Relaxed structures from a DFT study of Ru(EtCp)2 adsorbed on chlorinated monoclinic HfO2(-111), with 2.3 terminal Cl and 6.9 bridging Cl per nm²

They can include metastable forms and reference structures, such as a clean host or a free molecule. Learned potentials proposed many of the starting structures, and made any amorphous part.

A slab (C14Cl24H18Hf36O60Ru), relaxed in r2SCAN+rVV10 with the first 42 atoms held:
153
Lattice="11.8704 0 0 -4.9449 11.0328 0 0 0 35" pbc="T T F"
Cl 4.511 2.11 5
Cl -1.092 5.788 5.001
Cl 5.171 9.465 5
Cl -0.351 2.509 5.469
Cl 5.913 6.187 5.468
Cl 0.31 9.863 5.469
Cl 7.944 3.608 5.684
Cl 2.34 7.286 5.684
Cl -3.265 10.963 5.684
Cl 7.888 0.628 5.99
Cl 2.283 4.305 5.99
Cl -3.322 7.982 5.99
O 10.39 0.469 7.192
Hf 9.594 2.335 7.177
O 4.785 4.146 7.191
Hf 3.989 6.012 7.177
O -0.821 7.824 7.192
Hf -1.616 9.69 7.177
Hf 3.752 2.41 7.281
Hf -1.853 6.087 7.281
Hf 4.412 9.765 7.281
O 4.139 0.48 7.472
O -1.466 4.158 7.473
O 4.799 7.835 7.473
Hf 6.124 0.074 7.667
Hf 0.519 3.752 7.667
Hf 6.784 7.429 7.666
O 1.78 2.051 7.759
O 8.045 5.729 7.76
O 2.44 9.406 7.759
Hf 0.452 0.42 7.875
Hf 6.717 4.098 7.874
Hf 1.112 7.775 7.874
O 5.896 2.092 8.122
O 0.29 5.77 8.122
O 6.556 9.447 8.122
O -0.585 2.196 8.509
O 5.681 5.873 8.509
O 0.076 9.551 8.509
O 8.383 2.891 8.671
O 2.777 6.569 8.671
O -2.828 10.246 8.671
O 3.76 2.921 9.389
O -1.846 6.599 9.388
O 4.419 10.276 9.388
O 6.623 0.191 9.748
O 1.019 3.867 9.747
O 7.284 7.546 9.747
O 0.23 0.289 9.986
O 6.495 3.967 9.986
O 0.889 7.644 9.986
Hf 5.439 2.032 10.284
Hf -0.166 5.71 10.283
Hf 6.098 9.388 10.283
O 4.192 0.409 10.452
O -1.413 4.087 10.452
O 4.852 7.765 10.45
Hf -0.273 2.315 10.623
Hf 5.992 5.993 10.622
Hf 0.387 9.67 10.624
Hf 8.527 3.477 10.667
Hf 2.922 7.155 10.667
Hf -2.683 10.832 10.668
O 9.672 1.692 10.827
O 4.067 5.368 10.829
O -1.538 9.046 10.83
Hf 8.427 0.064 10.981
Hf 2.825 3.738 10.981
Hf -2.782 7.417 10.981
O 1.755 1.819 11.296
O 8.021 5.498 11.294
O 2.414 9.175 11.296
O 7.238 1.911 11.518
O 1.633 5.584 11.515
O -3.973 9.264 11.517
O 4.498 2.841 11.885
O -1.109 6.52 11.881
O 5.157 10.202 11.882
O -0.12 2.906 12.643
O 6.142 6.584 12.64
O 0.533 10.256 12.646
O 3.241 7.261 12.747
O 8.844 3.587 12.752
O -2.364 10.94 12.753
O 7.972 0.002 13.14
O 2.376 3.677 13.144
O -3.236 7.357 13.149
Hf 1.547 1.677 13.413
Hf 7.814 5.356 13.411
Hf 2.206 9.032 13.412
O 0.208 0.061 13.502
O 6.473 3.737 13.513
O 0.869 7.411 13.504
Hf 7.732 2.022 13.576
Hf 2.131 5.699 13.569
Hf -3.481 9.379 13.573
O 9.717 1.624 13.802
O 4.117 5.3 13.813
O -1.497 8.975 13.816
Hf 4.5 3.367 13.992
Hf -1.1 7.045 13.985
Hf 5.157 10.725 13.983
O 3.459 1.628 14.125
Hf -1.353 3.444 14.137
O -2.139 5.308 14.115
Hf 4.914 7.123 14.137
O 4.126 8.983 14.101
Hf -0.696 10.797 14.144
Cl 5.982 1.472 15.271
Cl 0.392 5.125 15.256
Cl 6.63 8.846 15.269
Cl 0.3 2.149 15.61
Cl 6.602 5.869 15.601
Cl 0.975 9.525 15.608
Cl 8.592 3.265 15.812
Cl 2.977 6.944 15.8
Cl -2.619 10.599 15.818
Cl 3.784 3.675 16.29
Cl -1.749 7.318 16.301
Cl 4.358 11.023 16.259
H 8 8.206 17.628
H 4.896 6.079 17.885
H 6.348 10.332 18.002
H 6.133 4.019 18.146
H 7.453 5.148 18.462
H 3.389 8.227 18.531
C 7.726 8.651 18.57
C 6.866 9.775 18.769
C 6.877 4.323 18.886
C 4.77 6.492 18.873
H 7.551 3.479 19.046
C 3.959 7.618 19.217
H -0.994 8.218 19.163
H -2.711 6.391 19.295
Ru 6.024 8.035 19.785
C -3.666 8.206 19.844
C 5.357 5.967 20.069
C -2.641 7.146 20.082
C -1.224 7.724 20.109
C 6.213 4.745 20.191
C 6.804 10.031 20.172
H -0.482 6.941 20.272
H 5.595 3.92 20.564
C 4.035 7.795 20.631
H 6.234 10.815 20.648
C 7.626 9.067 20.832
H -1.121 8.463 20.906
H 6.974 4.924 20.957
H -2.852 6.637 21.028
C 4.896 6.782 21.154
H 3.531 8.56 21.203
H 7.791 8.997 21.897
H 5.155 6.644 22.193

A slab (C14Cl24H18Hf36O60Ru), relaxed in r2SCAN+rVV10 with the first 42 atoms held:
153
Lattice="11.8704 0 0 -4.9449 11.0328 0 0 0 35" pbc="T T F"
Cl 4.511 2.11 5
Cl -1.092 5.788 5.001
Cl 5.171 9.465 5
Cl -0.351 2.509 5.469
Cl 5.913 6.187 5.468
Cl 0.31 9.863 5.469
Cl 7.944 3.608 5.684
Cl 2.34 7.286 5.684
Cl -3.265 10.963 5.684
Cl 7.888 0.628 5.99
Cl 2.283 4.305 5.99
Cl -3.322 7.982 5.99
O 10.39 0.469 7.192
Hf 9.594 2.335 7.177
O 4.785 4.146 7.191
Hf 3.989 6.012 7.177
O -0.821 7.824 7.192
Hf -1.616 9.69 7.177
Hf 3.752 2.41 7.281
Hf -1.853 6.087 7.281
Hf 4.412 9.765 7.281
O 4.139 0.48 7.472
O -1.466 4.158 7.473
O 4.799 7.835 7.473
Hf 6.124 0.074 7.667
Hf 0.519 3.752 7.667
Hf 6.784 7.429 7.666
O 1.78 2.051 7.759
O 8.045 5.729 7.76
O 2.44 9.406 7.759
Hf 0.452 0.42 7.875
Hf 6.717 4.098 7.874
Hf 1.112 7.775 7.874
O 5.896 2.092 8.122
O 0.29 5.77 8.122
O 6.556 9.447 8.122
O -0.585 2.196 8.509
O 5.681 5.873 8.509
O 0.076 9.551 8.509
O 8.383 2.891 8.671
O 2.777 6.569 8.671
O -2.828 10.246 8.671
O 3.76 2.921 9.389
O -1.846 6.598 9.388
O 4.419 10.276 9.388
O 6.624 0.19 9.748
O 1.019 3.868 9.747
O 7.284 7.545 9.747
O 0.229 0.289 9.985
O 6.494 3.966 9.986
O 0.89 7.644 9.986
Hf 5.438 2.032 10.284
Hf -0.167 5.71 10.283
Hf 6.098 9.388 10.283
O 4.192 0.409 10.45
O -1.414 4.087 10.452
O 4.851 7.764 10.452
Hf -0.273 2.315 10.622
Hf 5.992 5.993 10.622
Hf 0.387 9.67 10.623
Hf 8.527 3.476 10.668
Hf 2.922 7.154 10.668
Hf -2.683 10.832 10.667
O 9.672 1.691 10.828
O 4.067 5.368 10.828
O -1.538 9.046 10.828
Hf 8.428 0.062 10.981
Hf 2.824 3.739 10.981
Hf -2.782 7.418 10.981
O 1.755 1.82 11.295
O 8.021 5.497 11.294
O 2.415 9.175 11.296
O 7.237 1.908 11.518
O 1.633 5.585 11.518
O -3.972 9.265 11.515
O 4.495 2.841 11.885
O -1.107 6.523 11.883
O 5.157 10.2 11.883
O -0.122 2.905 12.642
O 6.144 6.582 12.641
O 0.536 10.26 12.643
O -2.364 10.941 12.75
O 8.842 3.583 12.751
O 3.239 7.262 12.751
O 7.974 0.001 13.145
O 2.371 3.678 13.145
O -3.235 7.356 13.144
Hf 1.548 1.677 13.411
Hf 7.813 5.354 13.41
Hf 2.207 9.033 13.412
O 0.208 0.06 13.508
O 6.473 3.734 13.509
O 0.869 7.412 13.508
Hf 7.731 2.021 13.576
Hf 2.128 5.699 13.574
Hf -3.478 9.378 13.572
O 9.717 1.623 13.807
O 4.113 5.3 13.805
O -1.492 8.975 13.809
Hf 4.499 3.368 13.991
Hf -1.104 7.045 13.986
Hf 5.159 10.724 13.989
O 3.461 1.627 14.124
Hf -1.353 3.442 14.136
O -2.139 5.304 14.105
Hf 4.913 7.121 14.136
O 4.125 8.983 14.107
Hf -0.695 10.797 14.14
Cl 5.981 1.472 15.275
Cl 0.379 5.151 15.269
Cl 6.642 8.825 15.264
Cl 0.32 2.175 15.606
Cl 6.584 5.845 15.602
Cl 0.971 9.522 15.606
Cl 8.595 3.261 15.813
Cl 2.99 6.943 15.813
Cl -2.631 10.603 15.805
Cl 3.764 3.686 16.278
Cl -1.843 7.325 16.282
Cl 4.415 11.02 16.276
H 0.135 0.332 17.698
H 3.777 1.12 17.677
H -3.82 8.777 17.989
H 5.514 8.721 18.063
H -1.024 9.394 18.061
H 6.21 7.103 18.3
C 6.126 8.105 18.727
H 0.59 9.654 18.693
C 0.2 0.27 18.773
C 3.773 1.056 18.754
C 7.507 8.735 18.938
C -0.467 9.591 18.982
H 3.261 3.152 19.35
H -0.237 2.367 19.435
H -0.429 7.48 19.459
C -4.475 10.109 19.514
C -0.892 10.917 19.529
C 3.501 2.141 19.641
H 8.1 8.099 19.601
C -0.01 1.343 19.691
H 5.591 8.023 19.675
Ru 2.013 0.577 19.948
C -0.65 8.429 19.949
H -1.676 8.396 20.318
H 0.014 8.522 20.811
C 3.943 0.26 20.907
C -4.517 10.458 20.902
C 0.132 0.819 21.013
C 3.605 1.646 20.976
H -4.36 9.775 21.724
H -0.851 10.639 21.753
H 0.038 1.377 21.931
H 3.453 2.217 21.879

A slab (C14Cl24H18Hf36O60Ru), relaxed in r2SCAN+rVV10 with the first 42 atoms held:
153
Lattice="11.8704 0 0 -4.9449 11.0328 0 0 0 35" pbc="T T F"
Cl 4.511 2.11 5
Cl -1.092 5.788 5.001
Cl 5.171 9.465 5
Cl -0.351 2.509 5.469
Cl 5.913 6.187 5.468
Cl 0.31 9.863 5.469
Cl 7.944 3.608 5.684
Cl 2.34 7.286 5.684
Cl -3.265 10.963 5.684
Cl 7.888 0.628 5.99
Cl 2.283 4.305 5.99
Cl -3.322 7.982 5.99
O 10.39 0.469 7.192
Hf 9.594 2.335 7.177
O 4.785 4.146 7.191
Hf 3.989 6.012 7.177
O -0.821 7.824 7.192
Hf -1.616 9.69 7.177
Hf 3.752 2.41 7.281
Hf -1.853 6.087 7.281
Hf 4.412 9.765 7.281
O 4.139 0.48 7.472
O -1.466 4.158 7.473
O 4.799 7.835 7.473
Hf 6.124 0.074 7.667
Hf 0.519 3.752 7.667
Hf 6.784 7.429 7.666
O 1.78 2.051 7.759
O 8.045 5.729 7.76
O 2.44 9.406 7.759
Hf 0.452 0.42 7.875
Hf 6.717 4.098 7.874
Hf 1.112 7.775 7.874
O 5.896 2.092 8.122
O 0.29 5.77 8.122
O 6.556 9.447 8.122
O -0.585 2.196 8.509
O 5.681 5.873 8.509
O 0.076 9.551 8.509
O 8.383 2.891 8.671
O 2.777 6.569 8.671
O -2.828 10.246 8.671
O 3.76 2.922 9.387
O -1.846 6.599 9.39
O 4.42 10.276 9.389
O 6.624 0.189 9.748
O 1.019 3.869 9.747
O 7.284 7.545 9.748
O 0.229 0.288 9.986
O 6.495 3.967 9.986
O 0.89 7.644 9.986
Hf 5.439 2.032 10.283
Hf -0.167 5.71 10.284
Hf 6.099 9.387 10.285
O -1.414 4.087 10.448
O 4.191 0.409 10.45
O 4.852 7.764 10.451
Hf -0.274 2.316 10.622
Hf 5.992 5.993 10.624
Hf 0.387 9.67 10.623
Hf 8.527 3.478 10.667
Hf 2.923 7.155 10.667
Hf -2.683 10.831 10.667
O 9.672 1.691 10.829
O 4.067 5.369 10.83
O -1.538 9.045 10.83
Hf 8.43 0.061 10.982
Hf 2.824 3.739 10.98
Hf -2.781 7.415 10.984
O 1.754 1.819 11.291
O 8.019 5.497 11.298
O 2.415 9.175 11.297
O 7.239 1.908 11.514
O 1.634 5.588 11.516
O -3.972 9.261 11.518
O 4.496 2.841 11.883
O -1.109 6.517 11.887
O 5.157 10.196 11.886
O -0.128 2.907 12.639
O 6.14 6.581 12.646
O 0.538 10.261 12.643
O 8.847 3.587 12.75
O 3.242 7.265 12.753
O -2.366 10.939 12.751
O 7.978 0.001 13.148
O 2.371 3.679 13.141
O -3.235 7.354 13.149
Hf 1.545 1.679 13.407
Hf 7.812 5.353 13.415
Hf 2.208 9.034 13.413
O 0.208 0.054 13.509
O 6.469 3.736 13.502
O 0.869 7.418 13.506
Hf 7.732 2.024 13.569
Hf 2.124 5.701 13.569
Hf -3.478 9.375 13.572
O 9.718 1.622 13.813
O 4.108 5.3 13.818
O -1.493 8.975 13.812
Hf 4.498 3.368 13.988
Hf -1.104 7.043 13.995
Hf 5.162 10.724 13.994
O 3.461 1.628 14.114
Hf -1.351 3.443 14.144
O -2.146 5.306 14.127
Hf 4.91 7.121 14.141
O 4.121 8.985 14.128
Hf -0.695 10.798 14.136
Cl 5.983 1.462 15.261
Cl 0.38 5.148 15.256
Cl 6.65 8.818 15.269
Cl 0.332 2.179 15.586
Cl 6.574 5.841 15.611
Cl 0.974 9.521 15.609
Cl 8.566 3.251 15.794
Cl 2.984 6.932 15.82
Cl -2.615 10.612 15.817
Cl 3.788 3.654 16.294
Cl -1.815 7.345 16.297
Cl 4.478 11.026 16.303
H 0.39 0.506 17.931
H -2.184 4.877 18.345
H 0.36 5.758 18.434
H 2.668 1.331 18.532
C -1.307 4.262 18.478
C 0.043 4.73 18.527
H 9.729 2.186 18.641
C 10.588 2.841 18.644
C 0.895 3.598 18.716
C 0.08 2.419 18.79
H 1.972 3.626 18.782
C 0.555 1.003 18.896
C 2.021 0.875 19.285
H -2.635 10.86 19.38
H -0.074 0.464 19.611
H 2.216 1.374 20.237
Ru -0.445 3.772 20.422
H 9.962 0.74 21.023
H -1.987 5.736 21.94
H 0.431 0.864 22.046
C 10.172 0.505 22.069
H 9.151 3.155 22.14
C -1.321 4.898 22.071
H 0.703 5.857 22.12
C 10.163 3.527 22.179
C 0.102 4.962 22.166
H 5.359 10.459 22.161
C -0.527 2.731 22.341
C 0.589 3.629 22.329
H 1.625 3.34 22.433
C -0.46 1.25 22.551
H 9.293 0.781 22.654
H -0.311 1.051 23.619

A slab (C14Cl24H18Hf36O60Ru), relaxed in r2SCAN+rVV10 with the first 42 atoms held:
153
Lattice="11.8704 0 0 -4.9449 11.0328 0 0 0 35" pbc="T T F"
Cl 4.511 2.11 5
Cl -1.092 5.788 5.001
Cl 5.171 9.465 5
Cl -0.351 2.509 5.469
Cl 5.913 6.187 5.468
Cl 0.31 9.863 5.469
Cl 7.944 3.608 5.684
Cl 2.34 7.286 5.684
Cl -3.265 10.963 5.684
Cl 7.888 0.628 5.99
Cl 2.283 4.305 5.99
Cl -3.322 7.982 5.99
O 10.39 0.469 7.192
Hf 9.594 2.335 7.177
O 4.785 4.146 7.191
Hf 3.989 6.012 7.177
O -0.821 7.824 7.192
Hf -1.616 9.69 7.177
Hf 3.752 2.41 7.281
Hf -1.853 6.087 7.281
Hf 4.412 9.765 7.281
O 4.139 0.48 7.472
O -1.466 4.158 7.473
O 4.799 7.835 7.473
Hf 6.124 0.074 7.667
Hf 0.519 3.752 7.667
Hf 6.784 7.429 7.666
O 1.78 2.051 7.759
O 8.045 5.729 7.76
O 2.44 9.406 7.759
Hf 0.452 0.42 7.875
Hf 6.717 4.098 7.874
Hf 1.112 7.775 7.874
O 5.896 2.092 8.122
O 0.29 5.77 8.122
O 6.556 9.447 8.122
O -0.585 2.196 8.509
O 5.681 5.873 8.509
O 0.076 9.551 8.509
O 8.383 2.891 8.671
O 2.777 6.569 8.671
O -2.828 10.246 8.671
O 3.759 2.922 9.389
O -1.846 6.599 9.389
O 4.42 10.276 9.389
O 6.624 0.19 9.748
O 1.019 3.868 9.748
O 7.284 7.546 9.748
O 0.229 0.289 9.986
O 6.494 3.967 9.985
O 0.889 7.644 9.986
Hf 5.438 2.033 10.284
Hf -0.168 5.71 10.285
Hf 6.098 9.387 10.284
O 4.191 0.409 10.451
O -1.414 4.087 10.451
O 4.851 7.765 10.45
Hf -0.273 2.315 10.622
Hf 5.991 5.993 10.622
Hf 0.387 9.67 10.623
Hf 8.527 3.477 10.666
Hf 2.921 7.155 10.667
Hf -2.683 10.831 10.668
O 9.672 1.691 10.827
O 4.066 5.369 10.829
O -1.539 9.046 10.829
Hf 8.429 0.062 10.982
Hf 2.824 3.739 10.982
Hf -2.782 7.417 10.983
O 1.755 1.819 11.296
O 8.018 5.498 11.295
O 2.414 9.175 11.296
O 7.238 1.909 11.515
O 1.632 5.586 11.517
O -3.973 9.264 11.518
O 4.497 2.843 11.884
O -1.11 6.52 11.886
O 5.156 10.197 11.885
O -0.122 2.905 12.64
O 6.14 6.584 12.641
O 0.535 10.258 12.645
O 8.845 3.587 12.748
O 3.238 7.264 12.751
O -2.366 10.94 12.752
O 7.974 0.001 13.145
O 2.37 3.678 13.147
O -3.237 7.357 13.147
Hf 1.547 1.677 13.412
Hf 7.811 5.356 13.41
Hf 2.205 9.034 13.413
O 0.207 0.059 13.511
O 6.472 3.736 13.509
O 0.867 7.415 13.51
Hf 7.732 2.023 13.569
Hf 2.125 5.701 13.571
Hf -3.48 9.378 13.575
O 9.719 1.622 13.804
O 4.11 5.3 13.81
O -1.496 8.977 13.813
Hf 4.499 3.369 13.994
Hf -1.107 7.046 13.993
Hf 5.158 10.724 13.992
O 3.462 1.629 14.118
Hf -1.354 3.445 14.132
O -2.146 5.306 14.117
Hf 4.91 7.122 14.136
O 4.121 8.984 14.116
Hf -0.696 10.798 14.14
Cl 5.984 1.464 15.261
Cl 0.375 5.145 15.256
Cl 6.64 8.828 15.271
Cl 0.315 2.174 15.607
Cl 6.58 5.851 15.601
Cl 0.97 9.52 15.611
Cl 8.589 3.254 15.8
Cl 2.984 6.933 15.814
Cl -2.623 10.615 15.814
Cl 3.795 3.665 16.294
Cl -1.836 7.336 16.29
Cl 4.421 11.023 16.283
H 7.218 1.87 17.832
H -1.482 4.443 17.763
H 10.802 1.75 18.08
H 7.661 4.662 18.07
H 0.415 6.059 18.115
H 1 4.387 18.227
H 5.942 4.706 18.406
C 0.35 5.134 18.691
C -1.096 4.637 18.77
C 7.141 2.023 18.898
C 6.928 4.624 18.882
C 10.747 2.048 19.116
H -1.73 5.424 19.188
H 7.157 6.746 19.252
C 7.029 3.291 19.555
C -1.212 3.395 19.593
H 0.741 5.331 19.691
H 2.272 10.964 19.697
C 7.141 5.81 19.813
C 7.144 0.991 19.885
H 10.782 0.086 20.197
C 10.731 1.163 20.237
Ru 8.868 2.288 20.187
H 8.089 5.716 20.347
H 6.345 5.88 20.556
C 6.967 3.027 20.962
C -1.283 3.33 21.024
C 7.039 1.615 21.165
C 10.634 1.958 21.42
H 6.881 3.77 21.739
H -1.351 4.181 21.687
H 7.015 1.109 22.118
H 10.601 1.588 22.433
